Relaxed surfaces of In9O8 (Fm-3m)

Miller indices refer to the conventional cell with roughly a = 10.6 Å. A slab's termination, or an adsorbate's site, needn't be the most stable one. Unless it was free, the lattice is the bulk crystal's, which may come from another functional.

A (111) slab (18 In and 16 O atoms), relaxed in r2SCAN:
34
Lattice="7.4836 0 0 -3.7418 6.4809 0 0 0 24.911" pbc="T T F"
O 3.742 0.107 7.306
O 1.964 3.187 7.306
O 5.52 3.187 7.306
In 3.742 2.16 7.763
In 0 2.403 7.837
In -1.661 5.28 7.837
In 1.661 5.28 7.837
O 0 4.321 9.004
In 0 0 9.398
O 3.742 2.16 9.968
In 2.028 1.171 11.004
In 5.456 1.171 11.004
In 3.742 4.139 11.004
In 0 4.321 11.079
O -1.744 3.314 11.661
O 1.744 3.314 11.661
O 0 6.334 11.661
O 1.744 1.007 13.25
O 5.74 1.007 13.25
O 3.742 4.467 13.25
In 0 0 13.832
In 3.742 0.181 13.907
In 2.028 3.15 13.907
In 5.456 3.15 13.907
O 3.742 2.16 14.943
In 0 4.321 15.513
O 0 0 15.907
In 0 1.918 17.074
In 3.742 2.16 17.149
In -2.081 5.522 17.074
In 2.081 5.522 17.074
O 1.964 1.134 17.605
O 5.52 1.134 17.605
O 3.742 4.214 17.605

A (110) slab (27 In and 24 O atoms), relaxed in r2SCAN:
51
Lattice="7.4836 0 0 0 10.5833 0 0 0 25.8388" pbc="T T F"
In 2.173 0 7.097
In 5.311 0 7.097
O 3.742 1.404 7.651
O 3.742 9.179 7.651
In 0 0 9.161
In 3.742 2.698 9.201
In 3.742 7.885 9.201
In 0 2.83 9.342
In 0 7.754 9.342
O 1.971 3.749 9.407
O 5.512 3.749 9.407
O 1.971 6.835 9.407
O 5.512 6.835 9.407
In 1.742 5.292 10.852
In 5.742 5.292 10.852
O 3.742 1.433 10.985
O 3.742 9.15 10.985
In 2.022 0 11.153
In 5.462 0 11.153
O 0 3.914 11.293
O 0 6.669 11.293
O 1.733 1.443 12.919
O 5.751 1.443 12.919
In 3.742 2.427 12.919
In 0 2.614 12.919
In 3.742 5.292 12.919
In 0 7.97 12.919
In 3.742 8.157 12.919
O 1.733 9.14 12.919
O 5.751 9.14 12.919
O 0 3.914 14.546
O 0 6.669 14.546
In 2.022 0 14.686
In 5.462 0 14.686
O 3.742 1.433 14.854
O 3.742 9.15 14.854
In 1.742 5.292 14.987
In 5.742 5.292 14.987
O 1.971 3.749 16.432
O 5.512 3.749 16.432
O 1.971 6.835 16.432
O 5.512 6.835 16.432
In 0 2.83 16.497
In 0 7.754 16.497
In 3.742 2.698 16.638
In 3.742 7.885 16.638
In 0 0 16.678
O 3.742 1.404 18.188
O 3.742 9.179 18.188
In 2.173 0 18.742
In 5.311 0 18.742

A (331) slab (45 In and 40 O atoms), relaxed in r2SCAN:
85
Lattice="7.4836 0 0 3.7418 16.31 0 0 0 28.0586" pbc="T T F"
In 1.56 5.641 7.15
In 5.924 5.641 7.15
O 7.484 7.154 7.387
O 7.484 4.41 8.052
O 5.675 9.845 8.494
O 9.292 9.845 8.494
In 7.484 8.767 8.606
In 3.742 8.826 8.658
In 3.742 6.025 9.167
O 3.742 12.858 9.73
In 7.484 3.427 9.814
In 5.388 11.475 9.826
In 9.579 11.475 9.826
In 3.742 3.328 10.004
O 1.77 2.439 10.239
O 5.714 2.439 10.239
O 3.742 10.135 10.502
O 7.484 7.841 10.596
In 3.742 14.601 10.897
In 7.484 14.86 10.936
O 5.459 15.721 10.892
O 9.508 15.721 10.892
In 1.715 6.464 11.108
In 5.769 6.464 11.108
O 7.484 5.05 11.298
In 7.484 12.01 11.64
In 1.977 1.231 11.978
In 5.506 1.231 11.978
O 3.742 2.687 12.133
In 7.484 9.228 12.302
In 3.742 9.339 12.418
O 2.006 8.183 12.589
O 5.478 8.183 12.589
O 3.742 0.006 12.668
O 3.742 13.848 12.959
O 2.015 5.412 13.201
O 5.469 5.412 13.201
In 7.484 4.466 13.397
In 3.742 4.258 13.484
In 5.456 12.568 13.512
In 9.511 12.568 13.512
O 3.742 11.098 13.568
In 7.484 1.717 14.029
In 1.714 7.176 14.547
In 5.769 7.176 14.547
O 7.484 8.646 14.49
In 7.484 15.485 14.575
In 3.742 15.278 14.662
O 5.757 14.332 14.857
O 9.211 14.332 14.857
O 7.484 5.895 15.1
O 3.742 3.428 15.391
O 5.748 11.56 15.469
O 9.22 11.56 15.469
In 7.484 10.405 15.641
In 3.742 10.516 15.757
O 3.742 0.747 15.926
In 1.977 2.202 16.08
In 5.506 2.202 16.08
In 3.742 7.733 16.418
O 3.742 14.693 16.761
In 5.456 13.28 16.951
In 9.511 13.28 16.951
In 3.742 4.884 17.122
O 1.717 4.023 17.167
O 5.766 4.023 17.167
In 7.484 5.142 17.162
O 3.742 11.903 17.462
O 7.484 9.609 17.557
O 1.77 0.995 17.819
O 5.714 0.995 17.819
In 3.742 0.105 18.054
In 7.484 0.007 18.245
In 5.838 8.269 18.233
In 9.13 8.269 18.233
O 7.484 6.886 18.329
In 7.484 13.718 18.891
In 7.484 10.917 19.4
In 3.742 10.977 19.453
O 5.55 9.899 19.564
O 9.417 9.899 19.564
O 3.742 15.334 20.007
O 3.742 12.59 20.672
In 5.302 14.103 20.908
In 9.666 14.103 20.908

A (100) slab (18 In and 16 O atoms), relaxed in r2SCAN:
34
Lattice="7.4836 0 0 0 7.4836 0 0 0 24.9233" pbc="T T F"
In 3.742 0 6.893
In 3.742 3.742 7.474
O 3.742 1.627 8.392
O 3.742 5.856 8.392
O 1.951 3.742 8.563
O 5.533 3.742 8.563
In 2.023 2.003 9.734
In 5.46 2.003 9.734
In 2.023 5.48 9.734
In 5.46 5.48 9.734
In 0 0 9.94
O 3.742 1.716 11.186
O 3.742 5.768 11.186
O 1.694 3.742 11.275
O 5.789 3.742 11.275
In 3.742 3.742 12.226
In 3.742 0 12.43
In 0 3.742 12.493
In 0 0 12.698
O 2.048 0 13.648
O 5.436 0 13.648
O 0 2.026 13.737
O 0 5.457 13.737
In 3.742 3.742 14.983
In 1.719 1.738 15.189
In 5.765 1.738 15.189
In 1.719 5.745 15.189
In 5.765 5.745 15.189
O 1.791 0 16.36
O 5.693 0 16.36
O 0 2.114 16.531
O 0 5.369 16.531
In 0 0 17.449
In 0 3.742 18.031

A (311) slab (72 In and 64 O atoms), relaxed in r2SCAN:
136
Lattice="12.9619 0 0 4.3206 14.3299 0 0 0 27.9654" pbc="T T F"
O 5.021 6.288 7.476
In 4.03 0.613 8.134
In 7.333 11.57 8.126
In 14.114 11.286 8.241
O 4.385 14.286 8.151
In 12.056 4.271 8.505
In 5.408 4.451 8.538
In 3.3 6.804 8.537
In 6.351 7.604 8.537
O 12.117 11.912 8.849
In 11.292 0.497 8.854
In 13.642 7.583 8.883
O 3.391 4.786 9.249
O 4.486 8.445 9.241
In 6.682 2.02 9.322
O 10.137 4.804 9.29
In 8.731 8.941 9.301
O 2.432 1.427 9.389
O 5.549 11.767 9.377
O 13.032 9.435 9.534
O 14.211 13.494 9.483
O 10.948 2.297 9.714
O 7.795 13.266 9.677
In 5.683 13.902 9.692
O 12.22 6.422 9.78
In 11.037 10.453 9.82
In 11.998 13.743 9.786
O 6.198 5.936 9.865
In 2.241 3.311 10.088
In 4.324 10.317 10.065
In 8.977 3.36 10.17
In 9.977 6.632 10.219
O 15.341 10.932 10.484
O 13.268 3.861 10.642
O 10.613 12.38 11.117
In 13.957 9.599 11.501
In 14.922 12.848 11.465
In 8.675 12.997 11.519
In 11.912 2.477 11.643
O 8.643 5.23 11.572
In 5.34 2.29 11.748
In 12.906 5.731 11.692
In 7.517 9.453 11.748
In 6.68 5.808 11.811
O 12.927 13.795 11.945
O 3.238 2.994 11.986
O 11.794 9.93 11.984
O 5.345 10.039 11.964
O 9.797 2.789 12.251
O 10.967 6.626 12.306
In 4.333 14.266 12.311
In 15.116 7.219 12.566
O 4.333 0.444 12.676
O 7.658 11.532 12.68
O 5.506 4.367 12.793
O 6.515 7.658 12.811
O 14.068 11.328 12.91
In 11.885 12.013 12.862
In 8.584 1.266 13.021
O 12.047 4.215 13.087
In 2.332 1.413 13.199
In 9.929 4.832 13.202
In 10.856 8.506 13.212
In 5.463 11.834 13.191
In 3.366 4.753 13.275
In 4.511 8.518 13.279
O 6.647 1.858 13.554
O 8.87 9.09 13.579
O 1.994 3.352 14.411
O 4.092 10.451 14.386
In 5.275 0.458 14.691
In 8.45 11.023 14.687
In 11.674 0.379 14.764
In 6.309 3.798 14.766
In 7.498 7.707 14.775
In 15.068 11.035 14.753
O 9.556 0.996 14.879
In 13.019 3.945 14.944
In 14.039 7.528 15.104
O 11.856 8.213 15.056
O 3.135 0.844 15.172
O 6.447 11.882 15.155
O 4.308 4.767 15.289
O 5.304 8.009 15.286
In 10.807 12.322 15.399
O 11.806 2.422 15.715
In 8.629 5.274 15.654
O 14.957 12.915 15.659
O 5.403 2.217 15.979
O 12.997 5.746 16.021
O 7.617 9.502 16.002
O 14.129 9.61 15.981
In 3.301 2.921 16.217
In 5.445 10.087 16.218
In 6.282 13.733 16.154
In 9.691 2.734 16.322
In 13.018 13.809 16.273
In 4.287 6.544 16.447
O 4.319 14.311 16.393
In 11.002 6.693 16.5
In 11.967 9.941 16.464
O 2.349 7.16 16.848
O 8.335 1.35 17.324
O 10.583 8.609 17.482
In 15.946 12.909 17.747
In 12.626 1.851 17.795
In 6.4 1.9 17.878
In 8.638 9.224 17.9
In 14.887 9.088 18.146
O 6.764 13.605 18.101
In 13.926 5.797 18.179
O 13.703 13.119 18.186
O 10.655 2.914 18.251
In 7.279 5.639 18.274
O 5.167 6.275 18.289
O 12.892 10.106 18.431
O 11.713 6.047 18.483
In 1.959 3.191 18.643
O 6.209 3.784 18.576
O 7.413 7.774 18.589
O 5.251 0.425 18.716
O 11.466 0.407 18.675
In 4.231 10.6 18.664
O 8.476 11.096 18.724
In 10.311 4.714 19.111
O 13.807 7.629 19.116
In 12.281 11.957 19.082
In 3.234 0.76 19.427
In 6.611 11.937 19.428
In 9.661 12.737 19.428
In 9.547 0.939 19.46
In 11.809 8.255 19.724
In 4.612 4.598 19.831
O 8.577 5.255 19.814
In 5.629 7.971 19.84
O 7.941 13.253 20.49
